Relaxed structures: P3221 SiO2(10-10) on Pna21 LiB3O5(100)

3 cells of SiO2(10-10) on 2 of LiB3O5(100), with [0001] along [001]; the film is strained by +0.2% and −4.0% in the plane and +1.4% along its normal. The learned potential PET-MAD placed the film on the substrate, for up to three pairs of terminations. DFT then relaxed up to 6 Å on each side of the interface, with the rest of the substrate held and the rest of the film rigid, and the same atoms of each slab alone.

The interface (60 B, 20 Li, 190 O and 45 Si atoms), relaxed in r2SCAN+rVV10:
315
Lattice="5.168 0 0 0 14.6557 0 0 0 56" pbc="T T F"
O 3.68 0.762 6.56
O 3.68 8.09 6.56
B 3.414 2.059 7.028
B 3.414 9.387 7.028
B 2.969 7.091 7.134
B 2.969 14.419 7.134
O 4.255 3.017 7.251
O 4.255 10.345 7.251
O 3.583 5.865 7.394
O 3.583 13.193 7.394
O 2.062 2.289 7.463
O 2.062 9.616 7.463
O 1.71 7.278 7.651
O 1.71 14.605 7.651
Li 2.756 4.109 7.786
Li 2.756 11.436 7.786
B 1.464 1.24 8.101
B 1.464 8.568 8.101
B 4.419 6.055 8.484
B 4.419 13.383 8.484
O 0.214 5.122 8.793
O 0.214 12.449 8.793
Li 5.064 3.164 8.916
Li 5.064 10.492 8.916
O 4.262 7.159 9.231
O 4.262 14.487 9.231
O 0.797 1.462 9.254
O 0.797 8.789 9.254
O 2.259 4.604 9.693
B 1.234 5.503 9.661
O 2.259 11.932 9.693
B 1.234 12.831 9.661
B 0.185 0.371 10.035
B 0.185 7.699 10.035
O 1.188 6.656 10.374
O 1.188 13.984 10.374
O 3.782 2.988 10.536
O 3.782 10.316 10.536
B 2.855 4.081 10.915
B 2.855 11.409 10.915
O 4.806 0.922 11.265
B 3.791 1.84 11.251
O 4.806 8.25 11.265
B 3.791 9.168 11.251
O 3.61 5.173 11.568
O 3.61 12.501 11.568
O 1.802 3.636 11.825
Li 2.576 6.838 11.845
O 1.802 10.964 11.825
Li 2.576 14.166 11.845
O 2.729 1.467 12.064
O 2.729 8.795 12.064
B 1.827 2.453 12.473
B 1.827 9.78 12.473
B 4.411 4.875 12.631
B 4.411 12.203 12.631
O 0.145 5.861 13.04
O 0.145 13.188 13.04
Li 5.16 0.49 13.258
O 4.386 3.692 13.279
Li 5.16 7.818 13.258
O 4.386 11.02 13.279
O 1.026 2.155 13.535
O 1.026 9.482 13.535
B 1.218 5.494 13.845
O 2.232 6.413 13.841
B 1.218 12.822 13.845
O 2.232 13.741 13.841
B 0.273 3.248 14.192
B 0.273 10.576 14.192
O 1.223 4.335 14.551
O 1.223 11.663 14.551
O 3.807 0.671 14.704
O 3.807 7.999 14.704
B 2.857 6.912 15.062
B 2.857 14.24 15.062
B 3.802 1.83 15.41
O 4.816 2.749 15.414
B 3.802 9.158 15.41
O 4.816 10.077 15.414
O 3.61 5.818 15.719
O 3.61 13.146 15.719
O 1.802 0.028 15.976
Li 2.576 4.154 15.996
O 1.802 7.356 15.976
Li 2.576 11.482 15.996
O 2.729 2.197 16.215
O 2.729 9.524 16.215
B 1.827 1.211 16.624
B 1.827 8.539 16.624
B 4.411 6.116 16.782
B 4.411 13.444 16.782
O 0.145 5.131 17.191
O 0.145 12.459 17.191
Li 5.16 3.174 17.409
O 4.386 7.3 17.43
Li 5.16 10.502 17.409
O 4.386 14.628 17.43
O 1.026 1.51 17.686
O 1.026 8.837 17.686
O 2.232 4.579 17.992
B 1.218 5.498 17.996
O 2.232 11.907 17.992
B 1.218 12.826 17.996
B 0.273 0.416 18.343
B 0.273 7.743 18.343
O 1.223 6.657 18.702
O 1.223 13.985 18.702
O 3.807 2.993 18.855
O 3.807 10.321 18.855
B 2.857 4.08 19.214
B 2.857 11.408 19.214
O 4.816 0.915 19.565
B 3.802 1.834 19.561
O 4.816 8.243 19.565
B 3.802 9.162 19.561
O 3.61 5.173 19.87
O 3.61 12.501 19.87
O 1.802 3.636 20.127
Li 2.576 6.838 20.148
O 1.802 10.964 20.127
Li 2.576 14.166 20.148
O 2.729 1.467 20.366
O 2.729 8.795 20.366
B 1.827 2.453 20.775
B 1.827 9.78 20.775
B 4.411 4.875 20.933
B 4.411 12.203 20.933
O 0.145 5.861 21.342
O 0.145 13.188 21.342
Li 5.16 0.49 21.56
O 4.386 3.692 21.581
Li 5.16 7.818 21.56
O 4.386 11.02 21.581
O 1.016 2.143 21.827
O 1.035 9.484 21.837
O 2.295 6.33 22.039
B 1.235 5.462 22.091
B 1.148 12.862 22.273
B 0.242 3.23 22.499
B 0.273 10.549 22.493
O 2.071 13.844 22.464
O 1.2 4.321 22.819
O 3.842 7.938 22.948
O 1.198 11.65 22.883
O 3.774 0.648 23.251
B 2.884 6.846 23.273
O 4.824 2.744 23.728
B 3.849 9.053 23.712
O 4.791 10.043 23.676
B 2.845 14.246 23.651
Li 2.939 11.275 23.791
B 3.955 1.775 24.007
O 3.564 5.774 23.988
O 1.783 7.285 24.108
O 3.617 13.056 24.177
Li 2.174 4.474 24.358
O 2.801 9.394 24.554
O 1.949 0.014 24.738
B 1.892 8.372 24.882
O 3.156 1.982 25.183
B 4.181 5.981 25.194
B 4.477 13.214 25.222
B 2.228 1.039 25.545
O 4.388 7.22 25.695
O 5.123 12.062 25.715
O 4.692 14.42 25.812
O 4.455 4.826 25.886
O 1.586 4.21 26.044
O 1.16 8.58 25.977
Li 0.091 10.067 26.226
Li 3.176 3.488 26.316
B 0.437 4.463 26.61
B 0.204 7.693 26.656
B 0.924 12.258 26.679
O 1.502 1.146 26.816
B 0.374 14.563 26.948
O 1.566 11.165 27.204
O 1.22 13.455 27.173
O 0.836 6.571 27.333
O 4.762 8.712 27.562
O 0.115 4.064 27.93
O 4.872 0.308 28.111
O 3.061 2.783 28.167
O 3.446 12.693 28.278
Si 1.96 1.638 28.465
O 2.998 5.353 28.554
Si 1.861 6.504 28.567
O 2.531 7.95 28.642
Si 2.381 11.51 28.612
Si 3.917 4.059 28.789
Si 3.844 8.815 28.863
Si 3.877 14.068 29.007
O 3.327 10.324 29.077
O 2.579 0.342 29.181
O 0.928 2.134 29.583
O 1.234 11.819 29.712
O 1.083 6.368 29.981
O 4.597 8.414 30.228
O 4.306 3.805 30.342
O 4.534 13.636 30.412
Si 0.399 2.918 30.887
Si 0.577 7.55 30.949
Si 0.542 12.64 30.925
O 1.584 3.815 31.499
O 1.681 8.61 31.487
O 1.695 13.572 31.524
O 5.063 1.909 32.049
O 5.099 11.677 32.074
O 5.166 6.751 32.21
O 2.737 0.975 32.703
O 2.761 5.84 32.666
O 2.756 10.72 32.674
Si 2.202 4.348 32.892
Si 2.204 9.216 32.888
Si 2.221 14.129 32.922
Si 3.942 1.903 33.227
Si 3.942 6.789 33.227
Si 3.942 11.674 33.227
O 3.397 3.4 33.447
O 3.397 8.285 33.447
O 3.397 13.17 33.447
O 1.045 4.344 34.016
O 1.045 9.229 34.016
O 1.045 14.114 34.016
O 4.49 1.347 34.634
O 4.49 6.232 34.634
O 4.49 11.118 34.634
Si 0.492 0.393 35.203
Si 0.492 5.278 35.203
Si 0.492 10.163 35.203
O 1.662 1.346 35.772
O 1.662 6.232 35.772
O 1.662 11.117 35.772
O 5.108 4.343 36.39
O 5.108 9.228 36.39
O 5.108 14.113 36.39
O 2.754 3.401 36.96
O 2.754 8.286 36.96
O 2.754 13.171 36.96
Si 2.21 1.904 37.178
Si 2.21 6.789 37.178
Si 2.21 11.674 37.178
Si 3.942 4.346 37.505
Si 3.942 9.231 37.505
Si 3.942 14.117 37.505
O 3.397 0.957 37.724
O 3.397 5.843 37.724
O 3.397 10.728 37.724
O 1.045 1.901 38.294
O 1.045 6.786 38.294
O 1.045 11.672 38.294
O 4.49 3.79 38.912
O 4.49 8.675 38.912
O 4.49 13.56 38.912
Si 0.492 2.835 39.48
Si 0.492 7.721 39.48
Si 0.492 12.606 39.48
O 1.662 3.789 40.05
O 1.662 8.674 40.05
O 1.662 13.559 40.05
O 5.108 1.9 40.668
O 5.108 6.785 40.668
O 5.108 11.671 40.668
O 2.754 0.958 41.237
O 2.754 5.844 41.237
O 2.754 10.729 41.237
Si 2.21 4.346 41.456
Si 2.21 9.231 41.456
Si 2.21 14.117 41.456
Si 3.942 1.903 41.783
Si 3.942 6.789 41.783
Si 3.942 11.674 41.783
O 3.397 3.4 42.002
O 3.397 8.285 42.002
O 3.397 13.17 42.002
O 1.045 4.344 42.572
O 1.045 9.229 42.572
O 1.045 14.114 42.572
O 4.497 1.359 43.193
O 4.497 6.244 43.193
O 4.497 11.13 43.193
Si 0.491 0.393 43.754
Si 0.491 5.279 43.754
Si 0.491 10.164 43.754
O 1.687 1.323 44.325
O 1.687 6.208 44.325
O 1.687 11.093 44.325
O 5.086 4.355 44.945
O 5.086 9.241 44.945
O 5.086 14.126 44.945
O 2.754 3.368 45.606
O 2.754 8.254 45.606
O 2.754 13.139 45.606
Si 2.188 1.869 45.75
Si 2.188 6.754 45.75
Si 2.188 11.64 45.75
Si 3.953 4.336 46.088
Si 3.953 9.221 46.088
Si 3.953 14.107 46.088
O 3.352 0.922 46.345
O 3.352 5.807 46.345
O 3.352 10.693 46.345
O 0.942 1.878 46.787
O 0.942 6.763 46.787
O 0.942 11.648 46.787
O 4.565 3.825 47.496
O 4.565 8.71 47.496
O 4.565 13.596 47.496
Si 0.487 2.783 48.049
Si 0.487 7.669 48.049
Si 0.487 12.554 48.049
O 1.064 2.701 49.435
O 1.064 7.587 49.435
O 1.064 12.472 49.435

The strained slab of P3221 SiO2(10-10) alone (90 O and 45 Si atoms), relaxed in r2SCAN+rVV10:
135
Lattice="5.168 0 0 0 14.6557 0 0 0 35.84" pbc="T T F"
O 4.782 4.006 7.012
O 3.759 12.634 7.394
O 2.607 2.385 7.598
O 0.532 7.501 7.564
O 3.046 7.666 7.686
O 0.759 14.609 7.822
Si 3.572 3.779 7.919
O 2.442 5.071 7.921
Si 1.884 6.574 8.103
Si 4.416 8.29 8.212
O 4.179 10.03 8.161
Si 4.524 13.895 8.193
Si 1.974 1.128 8.349
Si 3.617 11.48 8.565
O 3.298 0.149 8.694
O 4.883 12.556 9.386
O 2.213 11.537 9.466
O 1.185 1.674 9.611
O 4.217 3.433 9.555
O 1.594 6.607 9.7
O 4.565 8.163 9.818
Si 0.326 2.835 10.353
Si 0.997 12.179 10.457
Si 0.679 7.547 10.587
O 1.419 3.878 11.009
O 1.598 8.805 11.04
O 1.638 13.527 11.03
O 5.061 1.905 11.633
O 0.045 11.527 11.628
O 0.092 6.75 11.835
O 2.743 0.944 12.219
O 2.795 5.811 12.181
O 2.753 10.745 12.198
Si 2.171 4.318 12.374
Si 2.216 9.228 12.447
Si 2.204 14.125 12.436
Si 3.945 1.893 12.755
Si 3.945 6.779 12.755
Si 3.945 11.664 12.755
O 3.4 3.39 12.974
O 3.4 8.275 12.974
O 3.4 13.16 12.974
O 1.048 4.334 13.544
O 1.048 9.219 13.544
O 1.048 14.104 13.544
O 4.493 1.337 14.161
O 4.493 6.222 14.161
O 4.493 11.108 14.161
Si 0.495 0.383 14.73
Si 0.495 5.268 14.73
Si 0.495 10.153 14.73
O 1.665 1.336 15.299
O 1.665 6.222 15.299
O 1.665 11.107 15.299
O 5.111 4.333 15.918
O 5.111 9.218 15.918
O 5.111 14.103 15.918
O 2.756 3.391 16.487
O 2.756 8.276 16.487
O 2.756 13.161 16.487
Si 2.213 1.894 16.705
Si 2.213 6.779 16.705
Si 2.213 11.664 16.705
Si 3.945 4.336 17.033
Si 3.945 9.221 17.033
Si 3.945 14.107 17.033
O 3.4 0.947 17.252
O 3.4 5.833 17.252
O 3.4 10.718 17.252
O 1.048 1.891 17.822
O 1.048 6.776 17.822
O 1.048 11.662 17.822
O 4.493 3.78 18.439
O 4.493 8.665 18.439
O 4.493 13.55 18.439
Si 0.495 2.825 19.008
Si 0.495 7.711 19.008
Si 0.495 12.596 19.008
O 1.665 3.779 19.577
O 1.665 8.664 19.577
O 1.665 13.549 19.577
O 5.111 1.89 20.195
O 5.111 6.775 20.195
O 5.111 11.661 20.195
O 2.756 0.948 20.765
O 2.756 5.834 20.765
O 2.756 10.719 20.765
Si 2.213 4.336 20.983
Si 2.213 9.221 20.983
Si 2.213 14.107 20.983
Si 3.945 1.893 21.311
Si 3.945 6.779 21.311
Si 3.945 11.664 21.311
O 3.4 3.39 21.53
O 3.4 8.275 21.53
O 3.4 13.16 21.53
O 1.048 4.334 22.099
O 1.048 9.219 22.099
O 1.048 14.104 22.099
O 4.5 1.349 22.721
O 4.5 6.234 22.721
O 4.5 11.12 22.721
Si 0.493 0.383 23.281
Si 0.493 5.269 23.281
Si 0.493 10.154 23.281
O 1.689 1.313 23.853
O 1.689 6.198 23.853
O 1.689 11.083 23.853
O 5.089 4.345 24.472
O 5.089 9.231 24.472
O 5.089 14.116 24.472
O 2.757 3.358 25.134
O 2.757 8.244 25.134
O 2.757 13.129 25.134
Si 2.191 1.859 25.278
Si 2.191 6.744 25.278
Si 2.191 11.63 25.278
Si 3.956 4.326 25.616
Si 3.956 9.211 25.616
Si 3.956 14.097 25.616
O 3.355 0.912 25.872
O 3.355 5.797 25.872
O 3.355 10.683 25.872
O 0.944 1.868 26.314
O 0.944 6.753 26.314
O 0.944 11.638 26.314
O 4.568 3.815 27.024
O 4.568 8.7 27.024
O 4.568 13.586 27.024
Si 0.49 2.773 27.577
Si 0.49 7.659 27.577
Si 0.49 12.544 27.577
O 1.067 2.692 28.962
O 1.067 7.577 28.962
O 1.067 12.462 28.962

The interface (60 B, 20 Li, 190 O and 45 Si atoms), relaxed in r2SCAN+rVV10:
315
Lattice="5.168 0 0 0 14.6557 0 0 0 60.48" pbc="T T F"
O 3.79 5.808 7.528
O 3.79 13.135 7.528
Li 2.333 4.88 7.753
Li 2.333 12.208 7.753
B 4.617 6.177 8.434
B 4.617 13.505 8.434
O 0.746 5.587 8.609
O 0.746 12.915 8.609
O 4.349 7.164 9.441
O 4.349 14.492 9.441
B 1.383 5.574 9.821
B 1.383 12.902 9.821
O 2.307 4.622 9.995
O 2.307 11.95 9.995
B 5.109 7.316 10.538
B 5.109 14.644 10.538
O 1.085 6.553 10.774
O 1.085 13.88 10.774
O 3.796 3.004 10.888
O 3.796 10.332 10.888
B 2.874 4.096 11.216
B 2.874 11.424 11.216
O 4.77 0.892 11.52
B 3.73 1.834 11.501
O 4.77 8.22 11.52
B 3.73 9.162 11.501
O 3.629 5.192 11.9
O 3.629 12.52 11.9
O 1.815 3.664 12.144
O 1.815 10.992 12.144
Li 2.462 6.777 12.227
Li 2.462 14.105 12.227
O 2.654 1.442 12.295
O 2.654 8.769 12.295
B 1.806 2.467 12.753
B 1.806 9.795 12.753
B 4.421 4.878 12.959
B 4.421 12.206 12.959
O 0.15 5.87 13.374
O 0.15 13.198 13.374
Li 5.164 0.508 13.615
O 4.39 3.704 13.616
Li 5.164 7.836 13.615
O 4.39 11.032 13.616
O 1.022 2.164 13.833
O 1.022 9.492 13.833
B 1.218 5.494 14.171
O 2.232 6.413 14.166
B 1.218 12.822 14.171
O 2.232 13.741 14.166
B 0.273 3.248 14.518
B 0.273 10.576 14.518
O 1.223 4.335 14.877
O 1.223 11.663 14.877
O 3.807 0.671 15.029
O 3.807 7.999 15.029
B 2.857 6.912 15.388
B 2.857 14.24 15.388
B 3.802 1.83 15.736
O 4.816 2.749 15.74
B 3.802 9.158 15.736
O 4.816 10.077 15.74
O 3.61 5.818 16.045
O 3.61 13.146 16.045
O 1.802 0.028 16.301
Li 2.576 4.154 16.322
O 1.802 7.356 16.301
Li 2.576 11.482 16.322
O 2.729 2.197 16.541
O 2.729 9.524 16.541
B 1.827 1.211 16.949
B 1.827 8.539 16.949
B 4.411 6.116 17.108
B 4.411 13.444 17.108
O 0.145 5.131 17.516
O 0.145 12.459 17.516
Li 5.16 3.174 17.735
Li 5.16 10.502 17.735
O 4.386 7.3 17.756
O 4.386 14.628 17.756
O 1.026 1.51 18.012
O 1.026 8.837 18.012
O 2.232 4.579 18.317
B 1.218 5.498 18.322
O 2.232 11.907 18.317
B 1.218 12.826 18.322
B 0.273 0.416 18.669
B 0.273 7.743 18.669
O 1.223 6.657 19.028
O 1.223 13.985 19.028
O 3.807 2.993 19.18
O 3.807 10.321 19.18
B 2.857 4.08 19.539
B 2.857 11.408 19.539
O 4.816 0.915 19.891
B 3.802 1.834 19.887
O 4.816 8.243 19.891
B 3.802 9.162 19.887
O 3.61 5.173 20.196
O 3.61 12.501 20.196
O 1.802 3.636 20.452
Li 2.576 6.838 20.473
O 1.802 10.964 20.452
Li 2.576 14.166 20.473
O 2.729 1.467 20.692
O 2.729 8.795 20.692
B 1.827 2.453 21.1
B 1.827 9.78 21.1
B 4.411 4.875 21.259
B 4.411 12.203 21.259
O 0.145 5.861 21.668
O 0.145 13.188 21.668
Li 5.16 0.49 21.886
O 4.386 3.692 21.907
Li 5.16 7.818 21.886
O 4.386 11.02 21.907
O 1.026 2.155 22.163
O 1.026 9.482 22.163
B 1.218 5.494 22.473
O 2.232 6.413 22.469
B 1.218 12.822 22.473
O 2.232 13.741 22.469
B 0.273 3.248 22.82
B 0.273 10.576 22.82
O 1.223 4.335 23.179
O 1.223 11.663 23.179
O 3.807 0.671 23.331
O 3.807 7.999 23.331
B 2.857 6.912 23.69
B 2.857 14.24 23.69
B 3.802 1.83 24.038
O 4.816 2.749 24.042
B 3.802 9.158 24.038
O 4.816 10.077 24.042
O 3.608 13.15 24.346
O 3.604 5.819 24.395
Li 2.594 4.167 24.525
Li 2.627 11.472 24.533
O 1.802 0.053 24.578
O 1.798 7.361 24.596
O 2.738 2.221 24.838
O 2.733 9.515 24.849
B 1.824 1.234 25.224
B 1.827 8.525 25.275
B 4.403 13.439 25.42
B 4.373 6.123 25.494
O 0.107 12.427 25.854
O 0.017 5.089 26.009
Li 5.059 10.438 26.045
O 4.41 14.637 26.03
Li 4.961 3.115 26.068
O 4.373 7.33 26.079
O 1.022 1.553 26.271
O 1.036 8.835 26.341
O 2.291 11.949 26.524
B 1.213 12.847 26.587
B 0.324 0.407 26.932
B 1.048 5.46 26.886
O 2.033 4.475 27.015
B 0.231 7.771 27.048
O 1.28 14.009 27.216
O 1.128 6.669 27.423
O 3.675 10.284 27.468
B 2.55 11.073 27.548
O 3.563 2.777 27.576
B 2.366 3.452 27.853
O 4.941 0.88 28.173
O 4.804 8.33 28.241
B 3.812 1.602 28.295
B 3.786 9.194 28.377
O 1.647 11.005 28.557
O 1.576 3.083 28.907
O 2.919 1.159 29.208
O 2.825 9.109 29.345
B 1.821 10.04 29.538
B 1.835 1.907 29.606
Li 4.96 0.006 30.066
Li 0.634 7.802 30.454
O 1.105 1.438 30.648
O 0.998 9.957 30.608
O 4.62 13.238 30.983
O 4.275 7.361 31.11
O 1.785 6.651 31.586
O 5.079 4.272 31.65
O 2.659 11.579 31.684
O 3.308 1.983 31.792
Si 3.519 12.936 32.047
Si 1.971 1.035 32.054
Si 1.709 10.357 32.091
O 2.467 4.307 32.194
Si 1.164 5.247 32.201
Si 3.151 7.537 32.162
O 2.416 14.172 32.152
Si 3.808 3.464 32.351
O 2.509 9.018 32.457
O 0.884 1.33 33.212
O 0.648 10.751 33.232
O 4.047 12.68 33.586
O 0.773 5.656 33.682
O 3.735 7.155 33.67
O 4.161 3.115 33.88
Si 5.163 11.779 34.322
Si 0.114 2.083 34.44
Si 5.096 6.767 34.466
O 1.252 3.024 35.025
O 0.92 7.958 34.977
O 1.116 12.759 34.969
O 4.534 10.922 35.549
O 4.58 1.145 35.558
O 4.664 5.943 35.766
O 2.227 0.179 36.158
O 2.208 5.106 36.185
O 2.221 9.942 36.16
Si 1.698 3.613 36.432
Si 1.638 8.448 36.359
Si 1.662 13.333 36.373
Si 3.404 1.138 36.719
Si 3.404 6.023 36.719
Si 3.404 10.908 36.719
O 2.858 2.634 36.938
O 2.858 7.519 36.938
O 2.858 12.405 36.938
O 0.507 3.578 37.508
O 0.507 8.463 37.508
O 0.507 13.348 37.508
O 3.952 0.581 38.125
O 3.952 5.467 38.125
O 3.952 10.352 38.125
Si 5.122 4.512 38.694
Si 5.122 9.398 38.694
Si 5.122 14.283 38.694
O 1.124 0.581 39.264
O 1.124 5.466 39.264
O 1.124 10.351 39.264
O 4.57 3.577 39.882
O 4.57 8.462 39.882
O 4.57 13.348 39.882
O 2.216 2.635 40.451
O 2.216 7.52 40.451
O 2.216 12.406 40.451
Si 1.672 1.138 40.669
Si 1.672 6.023 40.669
Si 1.672 10.908 40.669
Si 3.404 3.58 40.997
Si 3.404 8.466 40.997
Si 3.404 13.351 40.997
O 2.858 0.192 41.216
O 2.858 5.077 41.216
O 2.858 9.962 41.216
O 0.507 1.135 41.786
O 0.507 6.021 41.786
O 0.507 10.906 41.786
O 3.952 3.024 42.403
O 3.952 7.909 42.403
O 3.952 12.794 42.403
Si 5.122 2.07 42.972
Si 5.122 6.955 42.972
Si 5.122 11.84 42.972
O 1.124 3.023 43.541
O 1.124 7.908 43.541
O 1.124 12.794 43.541
O 4.57 1.134 44.16
O 4.57 6.02 44.16
O 4.57 10.905 44.16
O 2.216 0.193 44.729
O 2.216 5.078 44.729
O 2.216 9.963 44.729
Si 1.672 3.58 44.947
Si 1.672 8.466 44.947
Si 1.672 13.351 44.947
Si 3.404 1.138 45.275
Si 3.404 6.023 45.275
Si 3.404 10.908 45.275
O 2.858 2.634 45.494
O 2.858 7.519 45.494
O 2.858 12.405 45.494
O 0.507 3.578 46.063
O 0.507 8.463 46.063
O 0.507 13.348 46.063
O 3.959 0.593 46.685
O 3.959 5.479 46.685
O 3.959 10.364 46.685
Si 5.121 4.513 47.245
Si 5.121 9.398 47.245
Si 5.121 14.283 47.245
O 1.148 0.557 47.817
O 1.148 5.442 47.817
O 1.148 10.327 47.817
O 4.548 3.59 48.436
O 4.548 8.475 48.436
O 4.548 13.36 48.436
O 2.216 2.603 49.098
O 2.216 7.488 49.098
O 2.216 12.373 49.098
Si 1.65 1.103 49.242
Si 1.65 5.989 49.242
Si 1.65 10.874 49.242
Si 3.415 3.57 49.58
Si 3.415 8.456 49.58
Si 3.415 13.341 49.58
O 2.814 0.156 49.837
O 2.814 5.042 49.837
O 2.814 9.927 49.837
O 0.403 1.112 50.279
O 0.403 5.997 50.279
O 0.403 10.882 50.279
O 4.027 3.059 50.988
O 4.027 7.945 50.988
O 4.027 12.83 50.988
Si 5.117 2.018 51.541
Si 5.117 6.903 51.541
Si 5.117 11.788 51.541
O 0.525 1.936 52.926
O 0.525 6.821 52.926
O 0.525 11.706 52.926
